Relaxed structures: R-3m Ba2NF(10-14) on Cmc21 Cs2Se3(010)

2 cells of Ba2NF(10-14) on 1 of Cs2Se3(010), with [1-210] along [100]; the film is strained by +1.9% and +0.0% in the plane and −0.4% along its normal. The learned potential PET-MAD placed the film on the substrate, for up to three pairs of terminations. DFT then relaxed up to 6 Å on each side of the interface, with the rest of the substrate held and the rest of the film rigid, and the same atoms of each slab alone.

The interface (32 Ba, 16 Cs, 16 F, 16 N and 24 Se atoms), relaxed in r2SCAN+rVV10:
104
Lattice="7.9551 0 0 0 8.1684 0 0 0 57.6" pbc="T T F"
Cs 7.951 8.022 6.973
Cs 3.972 2.495 7.054
Se 2.09 5.371 7.904
Se 5.864 5.358 7.911
Se 3.981 6.748 8.348
Se 7.949 2.671 9.25
Se 1.896 1.301 9.742
Se 6.048 1.302 9.738
Cs 0.003 6.379 10.655
Cs 3.975 4.153 10.858
Cs 3.978 0.026 12.579
Cs 0 2.303 12.824
Se 1.877 5.374 13.635
Se 6.078 5.374 13.635
Se 0 6.747 14.16
Se 3.978 2.663 15.025
Se 2.101 1.29 15.55
Se 5.854 1.29 15.55
Cs 3.978 6.387 16.361
Cs 0 4.11 16.607
Cs 0 0.026 18.322
Cs 3.978 2.303 18.568
Se 2.101 5.374 19.378
Se 5.854 5.374 19.378
Se 3.978 6.747 19.904
Se 0 2.663 20.768
Se 1.877 1.29 21.294
Se 6.078 1.29 21.294
Cs 0 6.387 22.104
Cs 3.978 4.11 22.35
Cs 3.972 0.172 24.359
Cs 7.952 2.144 24.385
Se 1.884 5.378 25.001
Se 6.058 5.381 25.003
Se 7.951 6.712 25.627
Se 3.956 2.228 27.342
Se 1.968 0.91 27.576
Se 5.948 0.913 27.577
Cs 7.935 4.025 27.755
Cs 3.959 6.022 27.78
Ba 1.997 2.732 30.69
Ba 5.872 2.729 30.685
N 7.873 4.534 30.913
Ba 1.905 6.554 30.922
Ba 5.959 6.558 30.929
F 3.919 0.658 31.049
N 3.887 4.69 30.963
F 7.888 0.744 31.069
F 1.982 2.544 33.488
F 5.876 2.545 33.49
Ba 3.926 4.732 33.56
Ba 7.906 4.691 33.563
N 1.921 6.655 33.577
N 5.948 6.654 33.574
Ba 3.923 0.338 33.664
Ba 7.901 0.356 33.672
N 3.924 0.486 36.446
N 7.902 0.486 36.446
Ba 1.935 2.31 36.44
Ba 5.913 2.31 36.44
F 3.924 4.565 36.438
F 7.902 4.565 36.438
Ba 1.938 6.817 36.43
Ba 5.915 6.817 36.43
Ba 3.926 0.66 39.241
Ba 7.904 0.66 39.241
F 1.935 6.576 39.249
F 5.913 6.576 39.249
N 1.935 2.497 39.256
N 5.913 2.497 39.256
Ba 3.924 4.321 39.25
Ba 7.902 4.321 39.25
F 3.924 0.418 42.059
F 7.902 0.418 42.059
Ba 1.938 2.67 42.051
Ba 5.915 2.67 42.051
N 3.924 4.508 42.067
N 7.902 4.508 42.067
Ba 1.935 6.332 42.061
Ba 5.913 6.332 42.061
Ba 3.924 0.174 44.872
Ba 7.902 0.174 44.872
F 1.935 2.429 44.87
F 5.913 2.429 44.87
Ba 3.926 4.681 44.862
Ba 7.904 4.681 44.862
N 1.935 6.518 44.878
N 5.913 6.518 44.878
Ba 1.927 2.181 47.71
Ba 5.905 2.181 47.71
Ba 1.934 6.6 47.681
Ba 5.911 6.6 47.681
N 3.922 0.268 47.771
N 7.9 0.268 47.771
F 3.924 4.406 47.8
F 7.902 4.406 47.8
N 1.937 2.397 50.264
N 5.914 2.397 50.264
Ba 3.921 0.449 50.42
Ba 7.899 0.449 50.42
F 1.948 6.344 50.448
F 5.925 6.344 50.448
Ba 3.915 4.102 50.579
Ba 7.892 4.102 50.579

The strained slab of R-3m Ba2NF(10-14) alone (32 Ba, 16 F and 16 N atoms), relaxed in r2SCAN+rVV10:
64
Lattice="7.9551 0 0 0 8.1684 0 0 0 33.6" pbc="T T F"
Ba 1.934 2.745 6.921
Ba 5.912 2.746 6.92
Ba 1.939 6.419 7.045
Ba 5.916 6.42 7.045
F 3.879 0.526 7.053
F 7.856 0.527 7.053
N 3.912 4.461 7.238
N 7.89 4.46 7.238
F 5.913 2.49 9.65
F 1.935 2.49 9.65
N 1.938 6.631 9.691
N 5.915 6.631 9.691
Ba 3.925 0.302 9.768
Ba 7.902 0.302 9.768
Ba 3.922 4.685 9.782
Ba 7.899 4.685 9.782
N 3.925 0.417 12.591
N 7.903 0.417 12.591
Ba 1.937 2.241 12.585
Ba 5.914 2.241 12.585
F 3.925 4.497 12.583
F 7.903 4.497 12.583
Ba 1.939 6.748 12.575
Ba 5.916 6.748 12.575
Ba 3.927 0.591 15.386
Ba 7.905 0.591 15.386
N 1.937 2.428 15.402
N 5.914 2.428 15.402
Ba 3.925 4.252 15.396
Ba 7.903 4.252 15.396
F 1.936 6.507 15.394
F 5.914 6.507 15.394
F 3.925 0.35 18.205
F 7.903 0.35 18.205
Ba 1.939 2.602 18.197
Ba 5.916 2.602 18.197
N 3.925 4.439 18.212
N 7.903 4.439 18.212
Ba 1.937 6.263 18.206
Ba 5.914 6.263 18.206
Ba 3.925 0.105 21.017
Ba 7.903 0.105 21.017
F 1.936 2.36 21.016
F 5.914 2.36 21.016
Ba 3.927 4.612 21.008
Ba 7.905 4.612 21.008
N 1.937 6.45 21.023
N 5.914 6.45 21.023
Ba 1.935 6.531 23.826
Ba 5.912 6.531 23.826
N 3.923 0.199 23.916
N 7.901 0.199 23.916
Ba 1.928 2.113 23.855
Ba 5.906 2.113 23.855
F 3.925 4.337 23.945
F 7.903 4.337 23.945
N 1.938 2.329 26.409
N 5.915 2.329 26.409
Ba 3.922 0.381 26.566
Ba 7.9 0.381 26.566
F 1.949 6.275 26.593
F 5.926 6.275 26.593
Ba 3.916 4.034 26.724
Ba 7.893 4.034 26.724
